Relaxed structures from a DFT study of one Ar atom in amorphous SiO2 with one OH group to six Si (modelled as Si36O75H6)

They can include metastable forms, forms that only their symmetry keeps from distorting, and reference structures, such as a clean host or a free molecule. Many lattices were held, and may come from another functional. Learned potentials proposed many of the starting structures, and made any amorphous part.

A cell of the film with one added Ar (1 Ar, 6 H, 75 O and 36 Si atoms), relaxed in r2SCAN+rVV10:
118
Lattice="11.6697 0.0801 -0.1627 0.0801 11.7104 -0.3259 -0.1618 -0.3244 12.2447" pbc="T T T"
O 9.54 11.661 -0.355
O 7.953 6.895 -0.168
O 1.967 2.806 -0.055
Si 1.958 4.405 0.126
O 1.517 8.571 0.182
Si 1.674 1.261 0.277
O 0.106 1.013 0.397
Si 5.342 2.553 0.459
O 9.576 2.513 0.587
O 6.936 2.649 0.641
O 4.853 1.021 0.749
Si 10.286 1.06 0.823
Si 8.252 7.055 1.404
O 4.6 3.521 1.507
O 2.389 0.801 1.66
O 2.229 4.763 1.675
O 9.66 6.295 1.734
Si 1.247 8.6 1.782
O 4.27 10.591 1.838
Si 3.941 0.452 1.985
O 8.443 8.572 1.99
O 0.304 9.875 2.094
O 6.994 6.383 2.198
O 0.504 7.198 2.15
O 10.31 0.769 2.407
Si 3.642 4.471 2.406
O 4.402 5.854 2.628
O 2.633 8.689 2.622
Si 10.871 6.721 2.748
O 5.253 8.319 2.69
Si 4.065 9.384 2.9
H 0.408 10.42 2.886
Si 5.649 6.784 3.004
O 4.339 1.206 3.336
Si 8.988 8.812 3.516
O 11.256 5.422 3.611
O 10.317 7.904 3.717
O 3.317 3.674 3.763
Si 10.713 1.271 3.881
O 11.065 2.847 3.872
O 9.277 10.339 3.902
Si 3.833 2.29 4.409
O 4.155 9.952 4.42
O 0.389 0.367 4.505
Si 10.729 4.256 4.574
O 5.902 6.589 4.595
O 7.88 8.287 4.553
O 9.522 1.033 4.95
O 9.132 4.367 4.912
O 7.053 -0.029 4.956
Si 8.685 11.436 4.953
O 2.613 1.68 5.254
O 5.144 2.587 5.277
Si 7.001 7.358 5.504
H 6.341 0.035 5.607
Si 1.457 0.658 5.704
O 2.208 10.964 5.835
Si 3.742 10.422 5.906
O 11.498 4.387 5.999
Si 8.332 4.719 6.285
O 7.888 6.263 6.275
O 7.084 3.753 6.542
O 8.9 10.996 6.506
Si 5.538 3.328 6.64
O 6.313 8.325 6.571
O 4.613 -0.041 6.723
O 4.563 4.615 6.798
O 0.684 1.378 6.907
O 3.927 9.231 6.986
O 9.359 4.57 7.541
Si 10.982 4.581 7.52
Si 5.147 8.391 7.672
O 11.148 10.317 7.687
O 5.344 2.252 7.834
Si 9.832 11.257 7.799
O 2.379 5.728 7.923
O 1.089 8.117 7.891
Si 3.976 5.477 8.033
Si 4.798 0.772 8.146
O 10.18 1.115 8.138
O 4.653 6.927 8.098
O 11.483 5.957 8.164
Si -0.022 1.696 8.316
O 11.527 3.363 8.427
Si 1.217 6.646 8.568
Si 0.655 9.481 8.662
O 1.955 10.435 8.757
O 3.392 0.846 8.947
O 5.884 -0.021 9.029
O 5.777 9.084 8.973
H 8.219 5.63 9.07
O 9.103 10.954 9.198
O 4.318 4.562 9.306
O 0.856 1.115 9.519
O 7.39 5.777 9.547
Si 2.155 0.167 9.736
Si 5.842 10.468 9.783
O 1.428 6.868 10.162
O 0.16 9.131 10.171
O 4.463 10.544 10.598
O 8.033 1.387 10.766
O 7.108 10.612 10.775
Si 8.364 -0.214 10.894
Si 4.449 4.272 10.868
H -0.033 4.322 11.125
Si 7.277 5.375 11.105
Si 0.504 7.844 11.11
O 4.751 2.693 11.2
O 2.212 0.085 11.347
O 10.757 7.247 11.343
H 4.418 11.189 11.321
O 8.147 4.018 11.386
O 3.042 4.691 11.535
O 5.714 5.096 11.454
H 10.832 6.416 11.838
Ar 4.366 7.76 11.796
O 0.353 4.679 11.936
Si 8.092 2.51 11.95

A cell of the film with one added Ar (1 Ar, 6 H, 75 O and 36 Si atoms), relaxed in r2SCAN+rVV10:
118
Lattice="11.6697 0.0801 -0.1627 0.0801 11.7104 -0.3259 -0.1618 -0.3244 12.2447" pbc="T T T"
O 9.574 11.664 -0.391
O 7.986 6.89 -0.168
O 2.012 2.839 -0.099
Si 1.955 4.429 0.154
O 1.625 8.482 0.17
O 0.082 1.118 0.329
Si 1.66 1.308 0.251
Si 5.287 2.585 0.466
O 9.513 2.511 0.599
O 4.744 1.065 0.72
O 6.882 2.634 0.657
Si 10.282 1.084 0.795
Si 8.258 7.044 1.41
O 4.583 3.551 1.539
O 2.311 0.854 1.667
O 2.195 4.731 1.721
Ar 7.267 11.438 1.714
O 9.652 6.268 1.763
Si 1.271 8.564 1.754
O 4.165 10.626 1.828
Si 3.862 0.493 1.978
O 8.471 8.558 1.992
O 0.316 9.851 1.982
O 0.508 7.174 2.126
O 6.972 6.402 2.186
O 10.36 0.758 2.372
Si 3.626 4.496 2.439
O 4.365 5.901 2.608
O 5.234 8.363 2.611
Si 10.883 6.708 2.746
O 2.61 8.685 2.666
H 0.391 10.407 2.769
Si 4.038 9.409 2.891
Si 5.619 6.831 2.969
O 4.297 1.239 3.321
Si 9.013 8.8 3.518
O 11.276 5.419 3.617
O 10.353 7.908 3.712
O 11.07 2.841 3.841
O 3.353 3.722 3.821
Si 10.73 1.263 3.856
O 9.282 10.33 3.907
Si 3.832 2.305 4.429
O 4.182 9.964 4.414
O 0.4 0.365 4.502
O 7.908 8.261 4.548
Si 10.736 4.242 4.559
O 5.849 6.667 4.567
O 9.529 1.027 4.915
O 9.139 4.36 4.895
O 7.066 -0.006 5.047
Si 8.707 11.431 4.963
O 2.604 1.698 5.266
O 5.15 2.536 5.303
Si 6.986 7.364 5.487
H 6.378 -0.035 5.725
Si 1.461 0.657 5.706
O 2.225 10.964 5.826
Si 3.755 10.415 5.907
O 11.502 4.35 5.987
O 7.825 6.222 6.24
Si 8.328 4.7 6.266
O 7.112 3.698 6.537
O 8.955 10.974 6.502
O 6.343 8.347 6.569
Si 5.566 3.278 6.659
O 4.624 -0.064 6.767
O 4.594 4.566 6.816
O 0.681 1.36 6.916
O 3.933 9.205 6.968
O 9.361 4.591 7.521
Si 10.985 4.583 7.501
Si 5.161 8.378 7.658
O 11.172 10.324 7.73
O 2.39 5.741 7.842
Si 9.85 11.255 7.812
O 5.388 2.216 7.868
O 1.113 8.132 7.88
Si 3.979 5.466 8.007
O 10.177 1.118 8.148
O 11.497 5.967 8.117
O 4.685 6.901 8.05
Si 4.801 0.753 8.189
Si -0.026 1.702 8.318
O 11.52 3.37 8.422
Si 1.236 6.645 8.522
Si 0.693 9.485 8.675
O 1.983 10.455 8.749
O 3.389 0.876 8.972
O 5.769 9.048 8.98
O 5.834 -0.055 9.115
H 8.225 5.596 9.067
O 9.084 10.954 9.188
O 4.248 4.591 9.324
O 0.846 1.127 9.529
O 7.404 5.788 9.541
Si 2.148 0.187 9.742
Si 5.826 10.404 9.839
O 1.463 6.83 10.119
O 0.242 9.12 10.193
O 4.472 10.395 10.701
O 7.982 1.364 10.78
O 7.124 10.558 10.789
Si 8.353 -0.23 10.891
Si 4.418 4.359 10.892
Si 7.256 5.4 11.1
Si 0.579 7.809 11.1
O 4.737 2.785 11.219
H -0.043 4.3 11.159
O 10.82 7.244 11.345
O 2.211 0.091 11.352
O 8.057 4.001 11.385
O 5.672 5.229 11.435
H 4.381 11.079 11.381
O 3.031 4.779 11.602
H 10.886 6.407 11.831
Si 8.028 2.495 11.957
O 0.336 4.675 11.967

A cell of the film with one added Ar (1 Ar, 6 H, 75 O and 36 Si atoms), relaxed in r2SCAN+rVV10:
118
Lattice="11.6697 0.0801 -0.1627 0.0801 11.7104 -0.3259 -0.1618 -0.3244 12.2447" pbc="T T T"
O 9.475 11.705 -0.331
O 7.782 7.056 -0.206
H 10.679 7.138 -0.185
Si 8.118 2.861 -0.091
O 0.567 5.288 -0.106
O 1.832 2.921 0.082
O 1.621 8.471 0.239
O 0.034 1.061 0.307
Si 1.606 1.343 0.265
Si 1.916 4.514 0.307
Si 5.265 2.53 0.584
O 9.485 2.528 0.719
O 4.753 0.994 0.784
Si 10.252 1.087 0.831
O 6.843 2.586 0.877
Si 8.194 7.182 1.345
O 9.678 6.507 1.437
O 2.284 0.779 1.633
O 4.481 3.437 1.644
Si 1.304 8.581 1.834
O 2.205 4.788 1.871
O 4.184 10.573 1.859
Si 3.824 0.43 2.007
O 8.371 8.663 2.019
O 0.37 9.874 2.07
O 7.068 6.39 2.237
O 0.514 7.222 2.223
O 10.383 0.74 2.397
O 5.254 8.259 2.522
Si 3.615 4.441 2.564
Si 10.804 6.705 2.604
O 4.477 5.771 2.716
O 2.653 8.656 2.734
H 0.516 10.496 2.8
Si 4.113 9.333 2.897
Si 5.684 6.777 3.003
O 11.045 5.243 3.201
O 4.189 1.16 3.384
Si 8.966 8.814 3.54
O 10.182 7.744 3.693
Si 10.863 1.201 3.858
O 11.261 2.765 3.895
O 3.283 3.66 3.932
O 9.419 10.297 3.952
O 0.544 0.249 4.379
Si 10.715 4.207 4.366
O 4.398 9.821 4.424
Si 3.793 2.241 4.505
O 5.89 6.704 4.61
O 7.827 8.432 4.608
O 9.128 4.119 4.759
O 7.206 0.024 4.886
O 9.711 0.982 4.971
Si 8.813 11.43 4.961
O 5.15 2.51 5.312
O 2.621 1.618 5.415
H 6.477 0.083 5.516
Si 7.073 7.35 5.508
Si 1.541 0.447 5.66
O 11.485 4.745 5.689
O 2.353 10.76 5.69
Si 3.899 10.29 5.89
O 8.065 6.185 5.991
Si 8.389 4.617 6.125
O 7.081 3.774 6.489
O 8.93 11.032 6.534
O 4.675 -0.124 6.747
Si 5.566 3.273 6.662
O 6.492 8.123 6.776
O 0.626 0.915 6.872
O 4.544 4.518 6.882
O 4.079 9.107 6.984
Si 11.059 4.632 7.243
O 9.445 4.471 7.357
O 5.48 2.166 7.842
Si 5.241 8.262 7.77
O 2.372 5.784 7.941
O 11.077 10.332 7.861
Si 9.798 11.331 7.867
O 0.109 3.247 7.993
O 1.081 8.172 7.984
Si 3.942 5.407 8.096
O 11.476 5.943 8.066
Si 4.845 0.717 8.155
O 10.188 1.18 8.161
Si 0.021 1.66 8.153
O 4.703 6.815 8.205
Si 1.17 6.662 8.573
Si 0.674 9.556 8.74
O 1.938 10.562 8.713
O 3.429 0.906 8.915
O 5.833 -0.114 9.107
O 5.786 8.992 9.089
H 8.275 5.444 9.197
O 8.976 11.114 9.228
O 0.893 1.287 9.446
O 4.144 4.459 9.379
O 7.413 5.631 9.592
Si 2.151 0.299 9.692
Si 5.786 10.391 9.877
O 1.259 6.793 10.198
Ar 10.334 3.443 10.316
O 0.336 9.233 10.292
O 4.394 10.411 10.679
O 7.867 1.459 10.923
O 7.046 10.616 10.865
Si 8.25 -0.139 10.96
Si 4.363 4.31 10.955
H 0.419 5.312 11.233
Si 7.154 5.433 11.174
Si 0.52 7.896 11.19
O 2.214 0.262 11.305
O 4.755 2.764 11.339
O 5.561 5.283 11.424
O 10.693 7.493 11.392
H 4.3 11.095 11.36
O 7.896 4.083 11.706
O 3.006 4.746 11.694

A cell of the film with one added Ar (1 Ar, 6 H, 75 O and 36 Si atoms), relaxed in r2SCAN+rVV10:
118
Lattice="11.6697 0.0801 -0.1627 0.0801 11.7104 -0.3259 -0.1618 -0.3244 12.2447" pbc="T T T"
O 9.539 11.541 -0.393
O 1.962 2.817 -0.09
O 8.072 6.767 -0.12
Si 2.031 4.428 -0.022
Si 1.652 1.27 0.225
O 1.506 8.618 0.226
O 0.088 0.963 0.314
Si 5.335 2.518 0.405
O 9.495 2.364 0.466
O 6.925 2.542 0.594
O 4.787 1.009 0.7
Si 10.273 0.977 0.765
O 4.649 3.525 1.45
Ar 11.363 3.96 1.458
O 2.346 4.842 1.513
Si 8.27 7.019 1.452
O 2.337 0.805 1.625
Si 1.221 8.613 1.828
O 4.214 10.575 1.783
Si 3.885 0.441 1.944
O 9.658 6.29 1.896
O 8.446 8.566 1.956
O 0.276 9.888 2.135
O 6.99 6.385 2.23
O 0.49 7.203 2.199
Si 3.672 4.464 2.337
O 10.341 0.842 2.378
O 5.223 8.313 2.634
O 4.433 5.818 2.681
O 2.605 8.689 2.663
Si 10.874 6.781 2.869
Si 4.047 9.386 2.871
H 0.378 10.44 2.924
Si 5.642 6.798 3.02
O 4.294 1.169 3.304
Si 8.97 8.871 3.476
O 3.267 3.627 3.652
O 10.339 8.043 3.739
O 11.242 5.551 3.837
O 9.172 10.419 3.807
Si 10.688 1.323 3.88
O 11.023 2.9 4.001
Si 3.811 2.281 4.358
O 4.165 9.972 4.38
O 0.361 0.413 4.5
O 7.885 8.313 4.518
O 5.878 6.669 4.621
Si 10.692 4.312 4.701
O 9.48 1.06 4.925
Si 8.638 11.471 4.931
O 7.008 0.087 5.027
O 9.089 4.423 4.998
O 5.144 2.582 5.199
O 2.605 1.704 5.252
Si 6.994 7.441 5.506
H 6.292 -0.034 5.667
Si 1.438 0.691 5.695
O 2.184 10.978 5.786
Si 3.708 10.413 5.863
O 11.447 4.404 6.127
Si 8.264 4.795 6.349
O 7.847 6.347 6.318
O 8.912 10.934 6.446
O 6.319 8.47 6.529
Si 5.485 3.287 6.597
O 6.993 3.848 6.569
O 4.598 -0.087 6.72
O 4.389 4.481 6.733
O 0.673 1.397 6.916
O 3.858 9.191 6.915
O 9.278 4.643 7.623
Si 10.907 4.579 7.638
Si 5.106 8.381 7.584
O 11.161 10.27 7.642
O 5.37 2.181 7.778
O 4.689 6.858 7.844
Si 9.823 11.185 7.756
O 1.101 8.086 7.93
Si 3.985 5.429 7.974
Si 4.782 0.728 8.139
O 10.146 1.046 8.107
O 2.388 5.695 8.068
Si -0.076 1.671 8.316
O 11.471 5.932 8.285
O 11.408 3.312 8.482
Si 1.205 6.63 8.629
Si 0.672 9.483 8.646
O 1.973 10.434 8.714
O 3.367 0.866 8.919
O 5.648 8.99 8.961
O 5.801 -0.106 9.064
H 8.256 5.521 9.051
O 4.526 4.582 9.227
O 9.104 10.837 9.15
O 0.81 1.075 9.507
O 7.494 5.818 9.572
Si 2.137 0.172 9.704
Si 5.783 10.356 9.797
O 1.376 6.899 10.233
O 0.189 9.2 10.178
Si 8.43 11.358 10.525
O 7.963 1.234 10.685
O 4.447 10.39 10.683
O 7.105 10.453 10.723
Si 4.559 4.271 10.792
H 0.784 5.432 10.925
O 4.823 2.687 11.132
Si 7.337 5.326 11.096
Si 0.477 7.94 11.157
O 2.228 0.094 11.311
O 8.097 3.889 11.277
O 3.12 4.671 11.366
O 10.719 7.367 11.379
H 4.386 11.082 11.359
O 5.76 5.133 11.452
O 0.537 4.774 11.604
Si 8.032 2.382 11.84
H 10.725 6.508 11.828

A cell of the film (6 H, 75 O and 36 Si atoms), relaxed in r2SCAN+rVV10:
117
Lattice="11.6697 0.0801 -0.1627 0.0801 11.7104 -0.3259 -0.1618 -0.3244 12.2447" pbc="T T T"
O 9.531 11.642 -0.371
H 10.821 6.921 -0.267
O 7.964 6.91 -0.194
O 1.924 2.832 -0.02
Si 1.953 4.431 0.162
O 1.576 8.525 0.196
Si 1.667 1.277 0.272
O 0.105 0.979 0.364
Si 5.345 2.542 0.484
O 9.573 2.492 0.577
O 4.837 1.012 0.746
O 6.937 2.617 0.687
Si 10.287 1.04 0.8
Si 8.257 7.071 1.379
O 4.598 3.496 1.54
O 2.373 0.798 1.654
O 2.225 4.73 1.728
O 9.682 6.326 1.678
Si 1.276 8.59 1.796
O 4.253 10.591 1.839
Si 3.924 0.453 1.984
O 8.445 8.586 1.971
O 0.33 9.872 2.065
O 7.016 6.383 2.187
O 0.518 7.202 2.174
O 10.325 0.74 2.384
Si 3.65 4.456 2.436
O 4.418 5.843 2.613
O 5.259 8.312 2.625
Si 10.868 6.72 2.734
O 2.643 8.688 2.661
H 0.435 10.445 2.838
Si 4.085 9.38 2.899
Si 5.657 6.785 2.976
O 4.317 1.199 3.341
Si 8.983 8.819 3.499
O 11.223 5.399 3.567
O 10.292 7.883 3.714
O 11.082 2.823 3.832
O 3.356 3.684 3.815
Si 10.73 1.247 3.856
O 9.301 10.34 3.886
Si 3.832 2.273 4.432
O 4.221 9.927 4.425
O 0.403 0.341 4.485
Si 10.714 4.226 4.529
O 7.854 8.33 4.531
O 5.893 6.615 4.574
O 7.073 -0.037 4.937
O 9.544 1.028 4.935
O 9.115 4.305 4.871
Si 8.705 11.432 4.94
O 2.599 1.673 5.268
O 5.145 2.521 5.313
Si 7.009 7.366 5.478
H 6.366 0.057 5.588
Si 1.461 0.622 5.696
O 2.235 10.928 5.798
O 11.484 4.382 5.949
Si 3.772 10.397 5.904
Si 8.323 4.703 6.237
O 7.927 6.258 6.189
O 7.052 3.779 6.527
O 8.914 10.987 6.492
O 6.339 8.296 6.587
Si 5.529 3.291 6.663
O 4.622 -0.064 6.751
O 4.506 4.541 6.823
O 0.671 1.3 6.911
O 3.944 9.201 6.983
O 9.342 4.547 7.498
Si 10.966 4.57 7.47
Si 5.158 8.351 7.671
O 11.134 10.305 7.726
Si 9.816 11.251 7.806
O 5.402 2.21 7.864
O 1.106 8.127 7.942
Si 3.953 5.442 8.046
O 2.357 5.721 7.968
O 10.163 1.108 8.148
O 11.448 5.965 8.093
O 4.655 6.881 8.063
Si 4.798 0.749 8.175
Si -0.037 1.688 8.303
O 11.533 3.358 8.357
Si 1.173 6.635 8.569
Si 0.668 9.504 8.686
O 1.956 10.474 8.742
O 3.377 0.885 8.942
O 5.777 9.024 8.988
O 5.811 -0.074 9.11
H 8.21 5.48 9.055
O 9.054 10.949 9.187
O 4.297 4.549 9.333
O 0.832 1.136 9.528
O 7.41 5.74 9.534
Si 2.141 0.208 9.729
Si 5.807 10.388 9.836
O 1.284 6.793 10.191
O 0.22 9.17 10.213
O 4.442 10.359 10.681
O 7.987 1.366 10.783
O 7.091 10.569 10.801
Si 8.329 -0.234 10.897
Si 4.451 4.3 10.901
H 0.487 5.236 11.064
Si 7.265 5.381 11.101
O 4.784 2.729 11.232
Si 0.487 7.876 11.156
O 2.244 0.13 11.337
O 8.084 4.002 11.412
O 10.705 7.382 11.413
H 4.338 11.04 11.361
O 5.688 5.187 11.455
O 3.054 4.712 11.587
O 0.407 4.773 11.914
Si 8.072 2.49 11.966

A cell of the film with one added Ar (1 Ar, 6 H, 75 O and 36 Si atoms), relaxed in r2SCAN+rVV10:
118
Lattice="12.0737 -0.1073 0.0112 -0.1102 12.2191 0.2477 0.0128 0.2441 11.6212" pbc="T T T"
O 5.661 4.13 0.223
O 10.554 4.143 0.233
Si 4.089 4.448 0.202
Si 12.009 3.468 0.324
O 5.143 8.588 0.619
O 11.839 1.921 0.709
O 7.682 2.507 0.68
Si 11.219 7.577 0.661
O 2.62 9.274 0.778
Si 7.318 0.946 0.906
Si 7.135 4.012 0.863
O 7.743 8.396 0.922
O 5.711 0.736 0.955
O 10.343 8.8 1.251
O 0.819 4.334 1.466
Si 4.019 9.21 1.584
O 3.468 4.238 1.68
O 3.231 0.666 1.83
H 0.089 5.959 1.826
O 11.799 6.75 1.939
O 10.248 12.155 1.874
Si 4.712 0.042 2.021
Si 11.44 1.056 2.016
Si 8.889 8.763 1.963
O 4.527 10.673 2.046
O 7.939 0.516 2.367
O 7.096 4.467 2.407
O 0.68 0.387 2.505
Si 2.08 4.063 2.491
O 8.529 10.217 2.542
Si 2.106 0.977 2.945
O 3.787 8.281 2.882
Si 9.051 11.697 2.858
O 1.974 2.584 3.11
O 8.905 7.657 3.143
H 0.739 7.813 3.085
O 10.847 2.043 3.161
O 5.255 0.395 3.496
O 1.954 5.151 3.65
O 1.202 8.444 3.669
Si 7.295 3.949 3.925
O 8.808 3.429 4.09
Si 2.737 8.322 4.129
O 6.259 2.749 4.184
O 2.482 0.284 4.339
Si 10.246 2.805 4.447
O 9.634 11.686 4.377
Si 5.686 1.358 4.717
Si 9.485 7.652 4.656
O 11.246 4.014 4.842
O 10.679 6.583 4.783
O 6.993 5.148 4.946
O 10.04 9.133 4.991
O 3.051 9.638 5.011
O 3.022 7.025 5.062
Si 2.26 5.612 5.188
Si 9.551 10.562 5.541
O 6.803 0.597 5.622
O 4.363 1.618 5.62
O 10.096 1.825 5.729
Si 11.346 5.409 5.663
O 8.299 7.304 5.687
O 5.478 10.478 5.671
Si 3.06 0.666 5.794
O 0.829 5.8 5.934
O 3.204 4.561 5.952
O 8.02 10.508 6.033
Si 7.252 6.169 6.166
Si 3.984 10.128 6.214
Si 6.663 11.29 6.403
O 1.895 1.488 6.535
O 5.857 6.86 6.583
H 2.887 4.035 6.697
O 3.394 11.525 6.804
O 10.457 10.891 6.853
O 10.562 5.32 7.075
H 0.32 10.425 7.103
Si 10.17 1.934 7.346
O 4.193 8.946 7.297
O 7.92 5.381 7.425
O 11.726 2.166 7.747
Si 5.317 7.859 7.738
O 1.045 10.496 7.741
Si 1.2 1.866 7.934
O 9.284 3.172 7.874
O 9.569 0.592 8.025
Si 9.323 4.788 7.968
O 6.497 11.249 8.033
O 6.654 8.657 8.222
Si 9.937 11.263 8.373
O 2.043 3.143 8.481
Ar 5.821 2.354 8.771
O 1.307 0.6 8.92
O 4.584 6.959 8.853
Si 7.157 10.033 8.899
O 8.764 10.265 8.857
Si 0.723 11.264 9.132
O 2.333 5.657 9.271
O 11.183 11.109 9.376
O 9.565 5.222 9.496
Si 2.1 4.129 9.756
Si 3.358 6.784 9.87
O 2.624 8.191 10.098
O 1.521 10.571 10.328
O 0.678 3.986 10.514
O 6.717 9.997 10.472
O 6.645 7.353 10.604
O 3.311 3.725 10.769
H 7.092 6.58 10.989
Si 9.633 5.454 11.079
Si 1.794 9.177 11.07
O 7.974 0.311 11.336
O 3.851 6.212 11.316
H 7.393 11.741 11.271
O 10.239 6.918 11.366
O 0.377 8.476 11.389
Si 6.561 8.694 11.48
O 8.127 5.285 11.68

A cell of the film with one added Ar (1 Ar, 6 H, 75 O and 36 Si atoms), relaxed in r2SCAN+rVV10:
118
Lattice="12.0737 -0.1073 0.0112 -0.1102 12.2191 0.2477 0.0128 0.2441 11.6212" pbc="T T T"
O 5.652 4.116 0.232
O 10.544 4.137 0.235
Si 4.081 4.44 0.213
Si 11.999 3.462 0.325
O 5.132 8.589 0.623
O 11.827 1.916 0.71
O 7.678 2.498 0.676
Si 11.208 7.569 0.66
O 2.605 9.259 0.782
Si 7.316 0.937 0.903
Si 7.128 4.002 0.865
O 7.732 8.392 0.927
O 5.709 0.726 0.954
O 10.334 8.795 1.248
O 0.814 4.327 1.463
Si 4.005 9.207 1.587
O 3.462 4.242 1.693
O 3.234 0.684 1.837
H 0.078 5.955 1.83
O 11.787 6.746 1.941
O 10.249 12.145 1.883
Si 4.707 0.041 2.023
Si 11.438 1.051 2.02
Si 8.882 8.757 1.964
O 4.504 10.674 2.045
O 7.94 0.511 2.364
O 7.097 4.454 2.409
O 0.684 0.389 2.506
Si 2.07 4.065 2.496
O 8.524 10.211 2.545
O 3.779 8.281 2.888
Si 9.049 11.69 2.862
Si 2.106 0.983 2.953
O 1.967 2.589 3.122
O 8.898 7.65 3.144
H 0.731 7.815 3.085
O 10.845 2.038 3.165
O 5.257 0.386 3.498
O 1.932 5.159 3.648
O 1.193 8.447 3.669
Si 7.293 3.938 3.928
O 8.806 3.42 4.101
Si 2.726 8.322 4.133
O 6.258 2.738 4.187
O 2.482 0.285 4.344
O 9.623 11.679 4.384
Si 10.245 2.796 4.454
Si 5.685 1.348 4.721
Si 9.477 7.644 4.657
O 10.671 6.574 4.783
O 11.243 4.006 4.851
O 6.985 5.139 4.946
O 10.033 9.124 4.994
O 3.041 9.636 5.017
O 3.01 7.024 5.064
Si 2.247 5.612 5.187
Si 9.542 10.552 5.545
O 6.801 0.586 5.625
O 4.364 1.612 5.625
O 10.099 1.814 5.735
Si 11.338 5.404 5.668
O 8.291 7.292 5.688
O 5.471 10.47 5.672
Si 3.06 0.661 5.8
O 3.192 4.553 5.939
O 0.82 5.799 5.942
O 8.011 10.494 6.036
Si 7.244 6.159 6.167
Si 3.978 10.122 6.219
Si 6.657 11.279 6.406
O 1.894 1.481 6.542
O 5.849 6.851 6.584
H 2.883 4.034 6.692
O 3.393 11.52 6.811
O 10.448 10.881 6.857
O 10.552 5.317 7.078
H 0.313 10.415 7.104
O 4.188 8.938 7.3
Si 10.169 1.924 7.351
O 7.909 5.367 7.425
Si 5.312 7.849 7.739
O 1.038 10.488 7.741
O 11.725 2.155 7.755
Si 1.199 1.855 7.942
O 9.283 3.163 7.877
O 9.565 0.583 8.031
Si 9.314 4.778 7.969
O 6.489 11.237 8.035
O 6.649 8.645 8.226
Si 9.93 11.253 8.378
O 2.044 3.13 8.492
O 1.305 0.587 8.925
Ar 5.769 2.194 8.947
O 4.579 6.948 8.854
Si 7.15 10.023 8.902
O 8.757 10.256 8.862
Si 0.717 11.252 9.134
O 2.333 5.643 9.275
O 11.178 11.098 9.378
O 9.553 5.212 9.498
Si 2.094 4.118 9.765
Si 3.355 6.773 9.872
O 2.618 8.178 10.1
O 1.514 10.557 10.33
O 0.665 3.978 10.512
O 6.708 9.991 10.475
O 6.632 7.348 10.612
O 3.295 3.715 10.788
H 7.08 6.576 10.996
Si 9.622 5.446 11.08
Si 1.784 9.163 11.07
O 7.971 0.306 11.331
O 3.85 6.203 11.318
H 7.389 11.736 11.264
O 10.225 6.911 11.366
O 0.366 8.461 11.384
Si 6.55 8.691 11.485
O 8.114 5.277 11.678

A cell of the film with one added Ar (1 Ar, 6 H, 75 O and 36 Si atoms), relaxed in r2SCAN+rVV10:
118
Lattice="12.0737 -0.1073 0.0112 -0.1102 12.2191 0.2477 0.0128 0.2441 11.6212" pbc="T T T"
O 10.655 4.124 0.188
O 5.741 4.224 0.248
Si 4.149 4.416 0.232
Si 0.008 3.508 0.283
O 5.224 8.567 0.535
O 11.851 1.875 0.72
O 2.742 9.372 0.723
O 7.705 2.564 0.751
O 5.579 0.944 0.939
Si 7.199 1.035 0.862
Si 7.2 4.084 0.916
Si 11.264 7.482 0.908
O 7.813 8.316 0.882
O 0.926 4.253 1.418
Si 4.144 9.256 1.511
O 10.227 0.033 1.606
O 3.555 4.133 1.711
O 10.341 8.52 1.715
O 3.121 0.479 1.785
H 0.245 5.771 1.826
O 4.723 10.715 1.919
Si 4.678 0.071 1.965
Si 11.377 1.063 2.035
O 11.904 6.521 2.048
Si 8.782 8.666 2.096
O 7.772 0.447 2.284
O 0.572 0.326 2.54
Si 2.145 3.961 2.485
O 7.16 4.543 2.461
O 8.467 10.192 2.505
O 3.9 8.366 2.835
Si 8.929 11.697 2.793
Si 2.038 0.861 2.919
O 1.994 2.475 3.07
H 0.81 7.712 3.067
O 10.839 2.089 3.166
O 8.508 7.645 3.322
O 5.173 0.441 3.454
O 1.28 8.448 3.507
O 1.985 5.034 3.65
Si 7.289 3.973 3.971
Si 2.794 8.34 4.036
O 6.205 2.795 4.154
O 8.77 3.377 4.171
O 2.438 0.195 4.317
O 9.528 11.732 4.301
Si 10.252 2.831 4.47
Si 5.624 1.397 4.672
Si 9.301 7.661 4.737
O 11.222 4.079 4.804
O 10.517 6.607 4.757
O 3.052 7.011 4.928
O 9.919 9.143 4.927
O 7.01 5.153 5.024
O 3.041 9.636 4.97
Si 2.237 5.638 5.144
Si 9.483 10.597 5.45
O 6.732 0.633 5.585
O 4.292 1.648 5.563
Si 11.292 5.48 5.612
Si 3.022 0.655 5.744
O 5.446 10.493 5.658
O 10.203 1.87 5.771
O 0.777 5.935 5.801
O 8.239 7.326 5.898
O 3.145 4.669 6.046
O 7.971 10.558 5.987
Si 3.954 10.127 6.189
Si 7.216 6.133 6.293
Si 6.619 11.331 6.38
O 1.844 1.492 6.452
H 2.797 4.059 6.707
O 5.793 6.761 6.719
O 10.463 10.952 6.687
O 3.379 11.536 6.78
H 0.504 10.275 6.983
O 10.565 5.361 7.056
O 4.152 8.93 7.257
Si 10.24 1.943 7.39
O 7.92 5.316 7.512
O 1.171 10.297 7.682
Si 5.268 7.87 7.779
Si 1.268 1.798 7.923
O 11.787 2.106 7.858
O 9.578 0.59 7.988
O 9.392 3.191 7.953
Si 9.375 4.808 8.007
O 6.499 11.281 8.015
O 6.615 8.69 8.179
Si 9.969 11.268 8.214
O 2.162 3.037 8.483
O 8.801 10.244 8.67
O 1.469 0.47 8.804
Si 7.195 10.046 8.83
O 4.532 7.093 8.979
Si 0.812 11.158 9.009
O 11.274 11.112 9.121
O 2.403 5.56 9.269
O 9.646 5.304 9.515
Si 2.208 4.029 9.757
Si 3.302 6.75 9.941
O 2.41 8.048 10.217
O 1.464 10.483 10.296
O 6.838 9.986 10.426
O 0.778 3.85 10.494
O 6.758 7.338 10.518
O 3.425 3.668 10.78
H 7.181 6.566 10.926
Si 9.727 5.477 11.106
O 7.761 0.488 11.195
Si 1.754 9.174 11.167
H 7.268 11.852 11.191
O 3.817 6.172 11.377
Si 6.655 8.669 11.413
Ar 9.845 10.688 11.358
O 10.349 6.92 11.462
O 8.227 5.312 11.724
O 0.358 8.615 11.734
